Relaxed surfaces of CuInS2 (I-42d)

Miller indices refer to the conventional cell with roughly a = 5.5 Å, c = 11.1 Å. A slab's termination, or an adsorbate's site, needn't be the most stable one. Unless it was free, the lattice is the bulk crystal's, which may come from another functional.

A (110) slab with H added as an adsorbate (Cu4HIn4S8, net moment 1 μB), relaxed in RPBE with the first 8 atoms held:
17
Lattice="6.9467 0 0 -2.3507 6.5369 0 0 0 20.5513" pbc="T T F"
S 2.195 5.575 5.844
S 0.106 2.483 5.947
In 6.62 0.086 6.508
Cu 2.08 3.46 6.553
Cu 1.335 6.449 7.802
S 3.495 2.304 7.934
In -1.099 3.272 8.018
S -0.992 5.792 8.179
S 2.377 5.783 9.86
Cu 4.582 6.495 10.006
S 0.013 2.33 10.116
In 2.418 3.251 10.084
Cu 5.484 3.398 11.499
S -1.093 5.627 11.801
S 3.535 2.594 12.224
In 1.489 6.503 12.296
H -1.741 5.958 12.946

A (110) slab with H added as an adsorbate (Cu4HIn4S8, net moment 0.7 μB), relaxed in RPBE with the first 8 atoms held:
17
Lattice="6.9467 0 0 -2.3507 6.5369 0 0 0 20.5513" pbc="T T F"
S 2.195 5.575 5.844
S 0.106 2.483 5.947
In 6.62 0.086 6.508
Cu 2.08 3.46 6.553
Cu 1.335 6.449 7.802
S 3.495 2.304 7.934
In -1.099 3.272 8.018
S -0.992 5.792 8.179
S 2.44 5.782 9.855
S 0.014 2.33 10.128
In 2.425 3.251 10.09
Cu -2.224 6.448 10.147
Cu 5.566 3.502 11.548
S -1.08 5.665 11.928
S 3.612 2.495 12.133
In 1.299 6.463 12.129
H 2.232 5.885 13.47
